Relaxed point defects in ScTa5C6 (C2/m)

Each is one defect in a periodic cell, named by the atoms that it adds and removes. Nearby atoms may have rearranged, and its site needn't be the most stable one. Unless it was free, the lattice is the bulk crystal's, which may come from another functional.

One interstitial H atom (C24HSc4Ta20), relaxed in r2SCAN with the lattice free:
49
Lattice="4.5806 -4.7401 -5.1835 -9.1692 -0.0248 10.3829 -1.8305 -9.4894 -10.3569" pbc="T T T"
Ta 1.831 -12.695 -12.958
C -0.006 -12.65 -11.682
C 2.743 -11.089 -11.685
Ta 0.897 -11.043 -10.387
Sc -1.82 -9.497 -10.345
C 1.822 -9.508 -9.075
C -0.898 -11.115 -9.041
Ta -2.744 -11.051 -7.772
Ta -0.002 -9.507 -7.781
Ta 2.711 -7.957 -7.765
C -4.602 -11.117 -6.499
C -1.814 -9.499 -6.464
C 0.933 -7.908 -6.507
C 3.674 -6.359 -6.49
Ta -0.812 -7.872 -5.3
Sc -3.728 -9.53 -5.21
Ta 1.84 -6.321 -5.164
Sc -0.907 -4.748 -5.18
H -2.251 -8.771 -4.227
C -5.52 -9.514 -3.875
C 0.008 -6.361 -3.865
C 2.736 -4.757 -3.881
C -2.78 -7.858 -3.841
Ta -7.315 -9.536 -2.574
Ta -1.834 -6.303 -2.581
Ta 0.908 -4.753 -2.607
Ta -4.633 -7.969 -2.545
C -9.154 -9.514 -1.287
C -6.437 -7.914 -1.301
C -3.671 -6.372 -1.315
C -0.892 -4.765 -1.294
Ta -8.232 -7.943 0.005
Ta -5.486 -6.346 0.024
Sc -2.743 -4.772 0.007
Ta -0.016 -3.169 -0.017
C -10.067 -7.92 1.334
C -7.318 -6.361 1.331
C -4.612 -4.764 1.307
C -1.826 -3.166 1.331
Ta -9.152 -6.323 2.601
Ta -3.677 -3.23 2.601
Ta -6.375 -4.87 2.713
C -8.234 -4.771 3.901
C -5.507 -3.178 3.871
Ta -7.314 -3.204 5.185
Ta -4.591 -1.612 5.201
C -9.153 -3.173 6.518
C -6.41 -1.624 6.512
Ta -8.22 -1.603 7.784
